Relaxed structures from a DFT study of interstitial H near the interface of SiO2 on 4H-SiC(1-100)

They can include metastable forms and reference structures, such as a clean host or a free molecule. Learned potentials proposed many of the starting structures, and made any amorphous part.

A periodic cell (C160H9O138Si224, charge -1), relaxed in HSE06:
531
Lattice="12.3112 10.0772 0 -12.3112 10.0772 0 -0.1149 0.7693 25.09" pbc="T T T"
Si -4.681 5.167 0.199
Si 4.533 5.277 0.192
C -4.541 7.072 0.209
C 7.77 7.072 0.209
C -7.697 7.193 0.165
C 4.614 7.193 0.167
H -9.268 10.029 0.189
H 3.041 10.028 0.186
Si -4.684 15.244 0.202
Si 4.533 15.356 0.186
Si 1.487 5.293 0.334
C 1.496 7.184 0.253
Si 1.484 15.371 0.329
C 1.497 17.261 0.253
Si -1.558 5.145 0.367
C -1.564 7.036 0.378
Si -1.557 15.222 0.367
C -1.563 17.114 0.378
Si 3.034 2.787 1.137
C -3.155 4.54 1.141
Si -9.247 7.762 1.144
Si -6.139 7.771 1.067
Si 3.063 7.76 1.146
Si 6.173 7.768 1.069
Si 3.032 12.862 1.132
C -3.152 14.617 1.136
C -6.232 14.655 1.066
C 6.08 14.654 1.06
Si -0.01 2.648 1.173
Si -3.12 2.695 1.242
C -0.008 4.534 1.183
C 3.041 4.679 1.2
Si -3.091 7.756 1.212
Si -0.025 7.758 1.197
Si 9.22 7.755 1.212
C -9.261 9.63 1.211
C -0.07 9.637 1.21
C 3.05 9.63 1.209
C -6.137 9.653 1.177
C -3.112 9.651 1.197
C 6.175 9.654 1.175
C 9.198 9.652 1.197
Si -0.011 12.725 1.174
Si -6.211 12.77 1.155
Si -3.121 12.773 1.241
Si 6.103 12.768 1.151
C -0.005 14.612 1.186
C 3.04 14.755 1.193
Si -0.026 17.836 1.197
C -0.071 19.714 1.21
C 1.534 2.086 2.039
Si -7.713 10.283 2.038
Si 4.599 10.282 2.033
C -7.755 12.18 2.017
C 1.536 12.164 2.039
C 4.556 12.181 2.01
C -1.563 2.079 2.083
Si -10.805 10.271 2.055
Si -4.64 10.267 2.105
Si -1.582 10.262 2.111
Si 1.507 10.269 2.055
Si 7.67 10.265 2.105
Si 10.729 10.262 2.111
C -4.671 12.161 2.077
C -1.562 12.157 2.083
C 7.638 12.162 2.078
Si -6.196 5.216 2.883
Si -3.126 5.21 2.926
Si 6.104 5.215 2.9
C -6.157 7.114 2.861
C 3.058 7.139 2.926
C 6.156 7.117 2.86
Si -3.127 15.287 2.922
C 3.059 17.213 2.927
Si -0.023 5.199 2.956
Si 3.062 5.248 2.974
C -3.098 7.106 2.958
C -0.022 7.1 2.951
Si -0.024 15.276 2.958
Si 3.05 15.327 2.957
C -3.097 17.184 2.957
C -0.021 17.176 2.952
Si -1.564 2.703 3.844
Si 1.52 2.707 3.823
C -4.664 4.593 3.807
C -1.581 4.59 3.821
C 1.51 4.595 3.839
C 4.591 4.611 3.841
Si -7.703 7.75 3.79
Si -4.642 7.733 3.819
Si -1.558 7.73 3.845
Si 1.52 7.742 3.834
Si 7.667 7.731 3.822
Si 4.609 7.757 3.787
C -10.807 9.631 3.829
C -7.711 9.633 3.811
C 1.505 9.634 3.83
C 4.6 9.649 3.806
Si -7.736 12.803 3.814
Si -4.658 12.783 3.837
Si -1.566 12.78 3.843
Si 1.518 12.783 3.822
Si 4.575 12.786 3.803
Si 7.656 12.783 3.837
C -4.656 14.67 3.798
C -1.578 14.667 3.821
C 1.517 14.673 3.847
C 4.59 14.677 3.81
Si -1.56 17.807 3.845
Si 1.517 17.822 3.832
C -4.637 9.619 3.855
C -1.57 9.619 3.863
C 7.673 9.622 3.856
C 10.741 9.619 3.863
Si -0.026 0.183 4.729
C -0.025 2.08 4.713
Si -9.258 10.258 4.702
Si -6.184 10.261 4.711
Si -3.104 10.258 4.741
Si -0.026 10.26 4.729
Si 3.053 10.262 4.703
Si 6.128 10.265 4.713
Si 9.207 10.257 4.741
C -9.263 12.146 4.697
C -6.195 12.145 4.687
C -3.107 12.154 4.72
C -0.025 12.158 4.713
C 3.048 12.159 4.701
C 6.116 12.159 4.692
C 9.204 12.156 4.721
Si -4.651 5.225 5.59
Si -1.574 5.223 5.602
Si 1.499 5.213 5.616
C -7.711 7.121 5.575
C -4.642 7.116 5.593
C -1.563 7.113 5.614
C 1.512 7.115 5.612
C 4.602 7.148 5.559
C 7.673 7.112 5.593
Si -4.641 15.29 5.585
Si -1.57 15.3 5.601
Si 1.509 15.302 5.621
Si 4.591 15.303 5.587
C -1.561 17.191 5.614
C 1.514 17.196 5.612
Si 4.592 5.249 5.695
C -6.138 14.621 6.436
Si -0.033 2.706 6.487
C 3.004 4.549 6.469
C -3.109 4.594 6.482
C -0.052 4.594 6.498
Si -6.176 7.744 6.475
Si -3.101 7.741 6.492
Si -0.026 7.738 6.505
Si 3.063 7.745 6.487
Si 6.135 7.748 6.479
C -9.263 9.627 6.481
C -6.178 9.628 6.482
C -3.095 9.627 6.506
C -0.028 9.629 6.5
C 3.046 9.637 6.48
C 6.136 9.639 6.482
C 9.215 9.63 6.506
Si -9.277 12.77 6.467
Si -6.175 12.769 6.454
Si -3.102 12.782 6.495
Si -0.034 12.784 6.485
Si 3.044 12.782 6.472
Si 6.126 12.78 6.46
Si 9.211 12.783 6.494
C -3.094 14.67 6.481
C -0.038 14.673 6.497
C 3.055 14.672 6.496
C 6.121 14.668 6.465
Si -3.104 17.816 6.493
Si -0.03 17.817 6.505
Si 3.061 17.818 6.484
C -0.03 19.703 6.499
C -7.722 12.152 7.326
C 4.589 12.156 7.325
C -1.561 2.087 7.395
C 1.492 2.067 7.359
H 4.594 5.838 7.374
Si -10.805 10.259 7.377
Si -7.721 10.261 7.354
Si -4.637 10.26 7.373
Si -1.558 10.265 7.396
Si 1.507 10.263 7.376
Si 4.591 10.259 7.354
Si 7.674 10.265 7.372
Si 10.752 10.265 7.396
C -4.641 12.145 7.353
C -1.558 12.164 7.394
C 1.497 12.158 7.356
C 7.665 12.159 7.351
Si 3.147 5.247 8.228
Si 6.025 5.251 8.178
C -6.167 7.114 8.243
Si 6.123 15.301 8.232
Si -3.098 5.227 8.261
Si -0.032 5.224 8.283
C -3.101 7.119 8.267
C -0.041 7.12 8.289
C 3.046 7.144 8.281
C 6.164 7.145 8.256
Si -3.123 15.304 8.262
Si -0.055 15.302 8.28
Si 3.053 15.299 8.281
C -3.096 17.2 8.268
C -0.037 17.194 8.287
C 3.062 17.192 8.27
Si 1.494 2.713 9.118
C -4.654 4.596 9.092
C 1.512 4.598 9.133
Si -7.689 7.731 9.139
Si -4.635 7.745 9.148
Si 4.624 7.736 9.14
C -7.714 9.612 9.119
C -4.629 9.626 9.142
C 4.597 9.623 9.122
C 7.689 9.644 9.146
Si -7.717 12.773 9.087
Si -4.656 12.803 9.111
Si 1.484 12.775 9.123
Si 4.593 12.782 9.075
Si 7.666 12.786 9.117
C -4.684 14.685 9.075
C 1.487 14.665 9.146
Si -1.554 2.716 9.182
C 4.61 4.55 9.226
C -1.58 4.606 9.207
Si -1.58 7.747 9.18
Si 1.508 7.749 9.155
Si 7.682 7.756 9.153
C -10.81 9.622 9.154
C -1.555 9.638 9.174
C 1.495 9.638 9.157
C 10.76 9.638 9.174
Si -1.564 12.793 9.181
C -1.589 14.684 9.205
C 4.608 14.671 9.164
Si -1.581 17.825 9.18
Si 1.513 17.817 9.151
C -9.263 12.112 9.907
C 3.051 12.125 9.904
Si -9.253 10.224 10.003
Si 3.059 10.228 10.003
Si -6.179 10.262 9.986
Si -3.097 10.278 10.038
Si 6.131 10.266 9.986
Si 9.221 10.279 10.042
C -6.196 12.136 9.954
C 6.111 12.15 9.951
C -3.12 12.159 10.01
C 9.2 12.161 10.015
C -0.01 2.099 10.101
Si -0.026 10.274 10.082
C -0.018 12.178 10.103
Si -0.02 20.35 10.079
Si -4.662 5.234 10.837
Si -4.672 15.309 10.819
Si 1.488 5.233 10.895
C -7.645 7.112 10.925
C -4.631 7.132 10.932
C 1.514 7.127 10.932
C 4.666 7.109 10.931
C 7.683 7.136 10.935
Si 1.478 15.311 10.911
C 1.517 17.201 10.928
Si 4.647 5.208 10.985
Si -1.593 5.256 11.012
C -1.603 7.151 10.988
Si -1.601 15.333 11.009
Si 4.647 15.297 10.972
C -1.601 17.228 10.988
Si -9.278 12.778 11.597
Si 3.034 12.776 11.598
C 3.025 4.587 11.746
Si -6.242 12.756 11.698
Si 6.068 12.754 11.7
C 3.032 14.663 11.733
C -3.192 4.566 11.776
Si 3.11 7.692 11.766
Si -6.136 7.805 11.824
Si -0.032 7.759 11.804
Si 6.175 7.803 11.823
C -9.236 9.565 11.787
C 3.074 9.568 11.786
C -6.173 9.676 11.753
C -3.091 9.697 11.83
C 6.139 9.68 11.753
C 9.224 9.698 11.832
Si -3.106 12.766 11.777
Si 9.211 12.765 11.784
C -3.197 14.645 11.771
C 6.207 14.626 11.845
Si -0.032 17.838 11.802
Si 3.11 17.772 11.766
Si -0.011 2.754 11.912
C -0.046 4.649 11.919
Si -3.138 7.821 11.864
C -0.021 9.626 11.881
Si -0.017 12.83 11.915
C -6.099 14.626 11.856
C -0.05 14.726 11.92
Si -3.139 17.897 11.866
C -0.018 19.702 11.879
C 1.614 2.051 12.644
Si -7.719 10.282 12.637
Si 4.592 10.28 12.636
C 1.613 12.129 12.642
C -7.797 12.171 12.578
C -4.708 12.2 12.626
C 4.514 12.171 12.577
C 7.604 12.201 12.624
C -1.574 2.089 12.704
Si -10.74 10.224 12.679
Si 1.57 10.222 12.678
Si -4.663 10.336 12.658
Si 7.649 10.335 12.658
C -1.58 12.167 12.703
Si -1.551 10.296 12.782
Si 10.763 10.295 12.783
O -3.619 4.945 13.13
O -3.608 15.019 13.129
O 3.27 6.924 13.224
O 3.279 16.998 13.219
O -0.086 7.1 13.306
O -0.078 17.178 13.303
Si 2.975 5.335 13.439
Si 2.983 15.41 13.434
O -5.926 7.505 13.454
O 6.387 7.512 13.456
O -3.341 7.571 13.497
Si -5.149 14.523 13.503
Si 7.153 14.523 13.503
O -3.338 17.651 13.501
Si 0.076 5.505 13.605
Si 0.077 15.583 13.604
H -1.641 2.48 13.728
H -1.65 12.559 13.726
O 2.119 2.525 13.926
O 2.12 12.603 13.923
O -4.987 12.912 13.866
O 7.315 12.913 13.863
H -7.68 9.832 14.043
H 4.631 9.834 14.044
Si -8.553 12.861 14.106
Si 3.759 12.857 14.107
O 1.554 5.251 14.191
O -10.58 9.719 14.213
O -4.702 9.731 14.175
O 1.731 9.723 14.213
O 7.612 9.734 14.176
O 1.559 15.325 14.179
O 3.989 4.407 14.318
Si -4.654 8.106 14.321
Si 7.658 8.108 14.322
O 3.994 14.481 14.312
O -1.492 9.842 14.361
O 10.825 9.841 14.362
O -5.68 5.117 14.842
O -0.924 5.089 14.806
O -5.669 15.195 14.844
O -0.918 15.17 14.808
O -8.124 12.168 15.476
O 4.189 12.168 15.477
O 2.792 7.749 15.745
Si 1.765 9.009 15.656
O 2.794 17.824 15.743
Si 1.766 19.085 15.656
O -4.653 7.835 15.917
O 7.659 7.838 15.918
Si -1.124 9.425 15.885
Si -1.121 19.502 15.886
O 0.239 8.541 15.956
O 0.241 18.616 15.958
Si -0.967 4.685 16.368
O 5.079 6.415 16.449
Si -0.968 14.764 16.369
Si -6.201 15.242 16.361
Si 6.109 15.241 16.363
O -1.285 3.101 16.459
O -7.232 6.414 16.454
O -1.285 13.179 16.457
O -2.351 8.687 16.604
O -2.349 18.766 16.604
O -10.018 10.102 16.742
O 2.291 10.104 16.743
Si -8.319 7.532 16.826
Si 3.992 7.532 16.825
O -0.799 10.704 16.798
O 11.517 10.703 16.799
Si -8.109 12.921 16.906
Si 4.2 12.921 16.908
O -6.823 13.869 16.946
O 5.486 13.869 16.949
O 2.96 3.857 17.111
O 0.455 4.929 17.143
O -2.176 5.449 17.1
O -7.678 9.028 17.083
O 4.631 9.029 17.082
O 2.958 13.934 17.107
O 0.454 15.007 17.143
O -2.179 15.527 17.099
O -4.881 5.269 17.236
Si -3.803 8.36 17.23
Si 8.51 8.361 17.231
O -4.885 15.352 17.243
Si -0.61 2.04 17.473
Si -0.611 12.118 17.471
O 0.938 2.428 17.72
Si -8.709 10.154 17.706
Si 3.6 10.154 17.707
O 0.937 12.505 17.717
Si 1.536 3.928 17.845
Si 1.535 14.005 17.843
O -8.117 11.649 17.916
O 4.192 11.65 17.917
Si -3.515 5.535 18.001
O -4.528 9.641 17.966
O 7.785 9.643 17.967
Si -3.517 15.614 18.002
O 3.268 7.114 18.217
O 3.265 17.192 18.217
O -3.64 7.143 18.325
O -3.637 17.223 18.326
O -1.272 2.148 18.934
O -1.272 12.227 18.933
O -3.446 4.372 19.146
O -3.444 14.449 19.147
O -9.108 9.607 19.179
O 3.203 9.606 19.18
O 1.807 4.335 19.383
O 1.809 14.41 19.381
Si -4.299 10.21 19.503
Si 8.013 10.21 19.504
Si -8.971 8.031 19.552
Si 3.34 8.03 19.553
O -2.729 9.799 19.642
O 9.582 9.8 19.643
O -4.43 11.871 19.784
O 7.881 11.871 19.785
O -7.498 7.782 20.153
O 4.813 7.782 20.155
Si -3.766 13.338 20.314
Si 8.545 13.337 20.314
O -0.613 8.183 20.365
O -0.611 18.262 20.365
Si -1.037 2.18 20.535
O 2.082 7.637 20.458
O -5.307 9.323 20.47
O 7.004 9.323 20.47
Si -1.037 12.257 20.534
O 2.083 17.715 20.459
Si -1.642 9.391 20.761
Si -1.642 19.468 20.762
Si 1.206 4.353 20.881
Si 1.206 14.43 20.878
O 0.187 3.106 21.021
O 0.187 13.184 21.019
O -2.415 2.811 21.089
O 0.403 5.759 21.058
Si 0.619 7.366 21.075
Si -6.208 8.079 21.074
Si 6.103 8.078 21.076
O -0.788 10.742 21.055
O 11.523 10.742 21.057
O -2.415 12.888 21.089
O 0.405 15.836 21.055
Si 0.62 17.444 21.075
O -5.386 6.688 21.253
O 6.927 6.688 21.254
O -4.537 14.271 21.434
O 7.774 14.271 21.433
O 2.429 4.156 21.958
O -2.63 8.98 21.962
O 9.682 8.977 21.962
O 2.43 14.233 21.954
Si -4.518 5.656 22.17
Si -4.518 15.733 22.173
O -3.079 6.435 22.353
O -3.078 16.509 22.356
O -6.83 8.359 22.531
O 5.484 8.359 22.533
O 0.638 7.909 22.582
O 0.639 17.983 22.583
Si -2.936 7.893 23.083
O -9.372 8.984 23.14
O 2.94 8.982 23.14
Si -2.936 17.968 23.084
Si 2.742 4.516 23.508
Si 2.741 14.592 23.504
Si -7.834 8.939 23.632
Si 4.477 8.936 23.633
O -4.995 5.474 23.721
Si 1.412 8.797 23.666
O -11.547 10.304 23.704
O 0.765 10.305 23.704
O -4.997 15.551 23.723
Si 1.411 18.875 23.665
O 4.091 5.424 23.768
O -7.335 10.498 23.758
O 4.975 10.498 23.757
O 4.091 15.501 23.765
O 1.459 5.427 23.923
O -4.308 8.237 23.925
O 8.005 8.236 23.925
O -1.815 10.946 23.915
O 10.495 10.947 23.915
O -4.659 10.978 23.884
O 7.652 10.978 23.881
O 1.459 15.504 23.919
H -1.629 5.503 24.045
H -1.614 15.582 24.044
O -1.663 8.112 24.063
O -1.662 18.189 24.063
Si -0.328 1.037 24.587
O 2.859 3.269 24.578
Si -0.327 11.114 24.587
Si -6.133 11.198 24.578
Si 6.179 11.195 24.576
Si -3.237 11.284 24.626
Si 9.073 11.284 24.626
O 2.858 13.346 24.575
O -0.093 2.653 24.784
O -0.091 12.73 24.784
O -6.347 12.803 24.766
O 5.966 12.803 24.762
O -3.224 12.904 24.831
O 9.084 12.904 24.832
